Relaxed structures: Cu3Sn with Zn on 6 of 30 Cu sites and Al on 2 of 10 Sn sites

The cell and atoms relaxed within their starting symmetry. The learned potential PET-MAD chose the sites of any additives.

The crystal (Al2Cu24Sn8Zn6), relaxed in r2SCAN:
{"group": "Pm", "cell": {"a": 5.536, "b": 4.23, "c": 24.49, "beta": 96.37}, "sites": [["Al", "1a", 0.1695, 0, 0.3376], ["Al", "1b", 0.6387, 0.5, 0.2699], ["Cu", "1a", 0.0573, 0, 0.6233], ["Cu", "1a", 0.1592, 0, 0.8285], ["Cu", "1a", 0.2615, 0, 0.0365], ["Cu", "1a", 0.3666, 0, 0.2494], ["Cu", "1a", 0.454, 0, 0.4259], ["Cu", "1a", 0.5654, 0, 0.6228], ["Cu", "1a", 0.6637, 0, 0.8259], ["Cu", "1a", 0.7658, 0, 0.5307], ["Cu", "1a", 0.8679, 0, 0.735], ["Cu", "1a", 0.8873, 0, 0.2487], ["Cu", "1a", 0.973, 0, 0.426], ["Cu", "1a", 0.9743, 0, 0.9393], ["Cu", "1b", 0.015, 0.5, 0.5603], ["Cu", "1b", 0.0294, 0.5, 0.0711], ["Cu", "1b", 0.1144, 0.5, 0.7635], ["Cu", "1b", 0.1366, 0.5, 0.2724], ["Cu", "1b", 0.2259, 0.5, 0.4504], ["Cu", "1b", 0.3422, 0.5, 0.1828], ["Cu", "1b", 0.4291, 0.5, 0.3612], ["Cu", "1b", 0.5445, 0.5, 0.5599], ["Cu", "1b", 0.6444, 0.5, 0.7626], ["Cu", "1b", 0.7407, 0.5, 0.9724], ["Cu", "1b", 0.844, 0.5, 0.1808], ["Cu", "1b", 0.9342, 0.5, 0.3615], ["Sn", "1a", 0.0777, 0, 0.1442], ["Sn", "1a", 0.2624, 0, 0.5254], ["Sn", "1a", 0.3616, 0, 0.7273], ["Sn", "1a", 0.4659, 0, 0.9302], ["Sn", "1b", 0.5373, 0.5, 0.0795], ["Sn", "1b", 0.7304, 0.5, 0.4598], ["Sn", "1b", 0.8307, 0.5, 0.6629], ["Sn", "1b", 0.9273, 0.5, 0.8664], ["Zn", "1a", 0.5859, 0, 0.1673], ["Zn", "1a", 0.6709, 0, 0.3389], ["Zn", "1a", 0.7992, 0, 0.0318], ["Zn", "1b", 0.2029, 0.5, 0.9784], ["Zn", "1b", 0.3222, 0.5, 0.6441], ["Zn", "1b", 0.4208, 0.5, 0.8456]]}
